Relaxed surfaces of Zr4AlN3 (P63/mmc)

Miller indices refer to the conventional cell with roughly a = 3.2 Å, c = 24.9 Å. A slab's termination, or an adsorbate's site, needn't be the most stable one. Unless it was free, the lattice is the bulk crystal's, which may come from another functional.

A (10-10) slab (8 Al, 24 N and 32 Zr atoms), relaxed in PBEsol:
64
Lattice="3.2147 0 0 0 24.8741 0 0 0 30.7758" pbc="T T F"
Al 0 18.656 7.935
Zr 1.607 16.283 8.615
Zr 1.607 21.029 8.615
N 0 15 9.362
N 0 22.311 9.362
Zr 1.607 13.84 10.429
Al 1.607 18.656 10.356
Zr 1.607 23.471 10.429
N 0 12.454 11.248
N 0 24.857 11.248
Zr 0 16.38 11.267
Zr 0 20.931 11.267
Zr 1.607 1.217 12.235
Zr 1.607 11.22 12.235
N 1.607 15.097 12.189
N 1.607 22.214 12.189
N 0 2.615 12.962
N 0 9.822 12.962
Al 0 18.656 13.11
Zr 0 13.842 13.151
Zr 0 23.469 13.151
Zr 1.607 3.824 13.91
Zr 1.607 8.613 13.91
N 1.607 0 13.975
N 1.607 12.437 13.975
Zr 1.607 16.356 14.05
Zr 1.607 20.955 14.05
Al 0 6.219 14.844
Zr 0 1.346 14.934
Zr 0 11.091 14.934
N 0 15.128 15.013
N 0 22.183 15.013
N 1.607 2.691 15.763
N 1.607 9.746 15.763
Zr 1.607 13.783 15.842
Zr 1.607 23.528 15.842
Al 1.607 18.656 15.932
Zr 0 3.919 16.726
Zr 0 8.518 16.726
N 0 0 16.801
N 0 12.437 16.801
Zr 0 16.261 16.866
Zr 0 21.051 16.866
Zr 1.607 1.405 17.625
Zr 1.607 11.032 17.625
Al 1.607 6.219 17.666
N 1.607 15.052 17.814
N 1.607 22.259 17.814
Zr 0 13.654 18.541
Zr 0 23.657 18.541
N 0 2.66 18.587
N 0 9.777 18.587
N 1.607 0.017 19.528
Zr 1.607 3.943 19.509
Zr 1.607 8.494 19.509
N 1.607 12.42 19.528
Zr 0 1.403 20.347
Zr 0 11.034 20.347
Al 0 6.219 20.42
N 1.607 2.563 21.414
N 1.607 9.874 21.414
Zr 0 3.845 22.16
Zr 0 8.592 22.16
Al 1.607 6.219 22.841

A (10-11) slab (8 Al, 24 N and 32 Zr atoms), relaxed in PBEsol with the first 42 atoms held:
64
Lattice="3.2147 0 0 1.6073 25.0295 0 0 0 30.8809" pbc="T T F"
Zr 1.607 0.623 11.773
Al 1.607 18.024 11.853
N 3.215 11.741 12.084
Zr 1.607 22.858 12.394
Zr 3.215 15.614 12.517
N 3.215 1.793 12.838
Zr 1.607 10.292 12.855
Zr 3.215 20.227 13.033
N 1.607 14.256 13.299
N 3.215 24.1 13.467
N 3.215 8.916 13.635
Zr 1.607 2.945 13.9
Zr 3.215 12.88 14.079
N 1.607 21.379 14.096
Zr 1.607 7.557 14.417
Zr 3.215 0.314 14.54
Al 3.215 17.714 14.62
N 1.607 11.431 14.85
Al 3.215 5.148 15.081
Zr 3.215 22.548 15.161
Zr 1.607 15.305 15.284
N 1.607 1.483 15.604
Zr 3.215 9.982 15.622
Zr 1.607 19.917 15.8
N 3.215 13.946 16.066
N 1.607 23.791 16.234
N 1.607 8.606 16.402
Zr 3.215 2.635 16.667
Zr 1.607 12.57 16.845
N 3.215 21.069 16.863
Zr 3.215 7.248 17.183
Zr 1.607 0.004 17.306
Al 1.607 17.404 17.386
N 3.215 11.121 17.617
Al 1.607 4.838 17.848
Zr 1.607 22.239 17.927
Zr 3.215 14.995 18.051
N 3.215 1.173 18.371
Zr 1.607 9.672 18.389
N 1.607 13.636 18.832
N 3.215 23.481 19
N 3.215 8.296 19.168
Zr 3.215 20.958 7.729
N 1.607 22.127 8.53
Al 3.215 18.233 9.276
Zr 3.215 23.191 9.725
Zr 1.607 15.842 9.865
Zr 1.607 20.547 10.267
N 3.215 14.477 10.47
N 1.607 24.507 10.68
N 3.215 21.717 11.33
Zr 1.607 13.201 11.402
Zr 1.607 2.351 19.426
Zr 3.215 12.189 19.485
Zr 1.607 6.928 19.94
Zr 1.607 24.754 19.978
N 1.607 10.866 20.38
Al 3.215 4.542 20.564
Zr 3.215 9.381 21.054
N 1.607 0.778 21.169
Zr 3.215 1.975 22.046
N 1.607 8.098 21.982
Zr 3.215 6.732 22.575
Al 1.607 4.281 22.963

A (10-12) slab (8 Al, 24 N and 32 Zr atoms), relaxed in PBEsol:
64
Lattice="3.2147 0 0 0 25.4897 0 0 0 30.2866" pbc="T T F"
Zr 0 20.387 7.777
N 1.607 21.456 8.686
Al 0 17.616 9.033
Zr 1.607 15.227 9.363
N 0 13.809 9.82
Zr 0 22.377 9.99
Zr 1.607 19.753 10.297
Zr 1.607 12.441 10.584
N 0 10.908 11.086
N 1.607 23.554 11.073
N 0 20.791 11.482
Al 1.607 17.158 11.59
Zr 1.607 9.49 11.793
Zr 0 14.744 11.979
N 0 7.979 12.208
Zr 0 24.555 12.28
N 1.607 13.279 12.559
Zr 1.607 21.817 12.659
Zr 1.607 6.619 12.908
Zr 0 19.163 13.063
Zr 0 11.847 13.24
N 1.607 0.244 13.298
Al 0 4.12 13.424
N 0 23.034 13.74
N 1.607 10.313 13.75
N 1.607 20.183 14.25
Zr 0 1.315 14.398
Zr 0 8.81 14.414
Al 0 16.577 14.424
Zr 1.607 14.086 14.637
N 1.607 7.326 14.954
Zr 1.607 24.137 14.973
N 0 12.69 15.332
Zr 0 21.37 15.314
Zr 0 5.931 15.65
Al 1.607 3.44 15.863
Zr 1.607 11.207 15.873
Zr 1.607 18.701 15.888
N 0 25.323 16.036
N 0 9.703 16.536
N 1.607 22.472 16.546
Al 1.607 15.896 16.862
Zr 1.607 8.17 17.047
N 0 19.773 16.988
Zr 1.607 0.854 17.224
Zr 0 13.397 17.378
Zr 0 23.689 17.628
N 0 6.737 17.727
Zr 1.607 20.951 18.006
N 1.607 12.038 18.079
Zr 1.607 5.272 18.307
Zr 0 10.527 18.493
Al 0 2.858 18.697
N 1.607 24.716 18.805
N 1.607 9.108 19.201
N 0 21.952 19.213
Zr 0 7.576 19.703
Zr 0 0.263 19.989
Zr 1.607 23.13 20.296
N 1.607 6.207 20.467
Zr 0 4.79 20.923
Al 1.607 2.401 21.253
N 0 24.05 21.6
Zr 1.607 25.119 22.51

A (10-13) slab (8 Al, 24 N and 32 Zr atoms), relaxed in PBEsol with the first 25 atoms held:
64
Lattice="3.2147 0 0 1.6073 26.2389 0 0 0 28.0381" pbc="T T F"
N 1.607 12.22 11.779
Zr 3.215 10.711 12.251
Zr 3.215 0.151 12.621
N 1.607 9.132 12.699
Zr 1.607 20.82 12.708
Zr 3.215 23.683 12.691
Zr 3.215 18.113 12.778
Zr 3.215 7.553 13.148
N 1.607 6.043 13.62
Al 3.215 15.322 13.799
Zr 1.607 12.827 13.94
N 3.215 21.808 14.019
N 1.607 24.601 13.978
Zr 3.215 4.551 14.098
N 1.607 19.015 14.06
Al 1.607 2.055 14.239
N 3.215 11.334 14.418
Zr 1.607 9.825 14.89
N 3.215 8.246 15.339
Zr 3.215 19.934 15.347
Zr 1.607 22.797 15.33
Zr 3.215 25.503 15.26
Zr 1.607 17.227 15.418
Zr 1.607 6.666 15.787
N 3.215 5.157 16.259
Zr 3.215 19.729 7.713
N 1.607 20.736 8.69
Zr 1.607 14.471 8.764
Al 3.215 16.902 8.765
N 3.215 13.012 9.07
N 3.215 23.668 9.079
Zr 1.607 11.573 9.701
Zr 3.215 21.75 9.922
N 3.215 9.987 10.056
Zr 1.607 24.454 10.068
Zr 1.607 18.952 10.186
Zr 1.607 8.499 10.633
N 3.215 6.951 10.89
Al 1.607 16.195 11.18
Zr 3.215 13.713 11.315
N 3.215 19.942 11.421
N 1.607 22.716 11.354
N 3.215 25.507 11.404
Zr 1.607 5.532 11.472
Al 3.215 2.977 11.749
Al 1.607 14.385 16.302
Zr 3.215 11.839 16.569
N 3.215 23.696 16.625
Zr 1.607 3.66 16.725
N 3.215 18.095 16.727
N 1.607 20.91 16.67
Al 3.215 1.173 16.87
N 1.607 10.421 17.151
Zr 3.215 8.874 17.406
Zr 1.607 19.068 17.812
Zr 1.607 24.65 17.893
N 1.607 7.385 17.984
Zr 3.215 21.946 18
Zr 3.215 5.8 18.337
N 1.607 4.358 18.971
Al 1.607 0.46 19.327
Zr 3.215 2.899 19.276
N 1.607 22.817 19.329
Zr 3.215 23.798 20.337
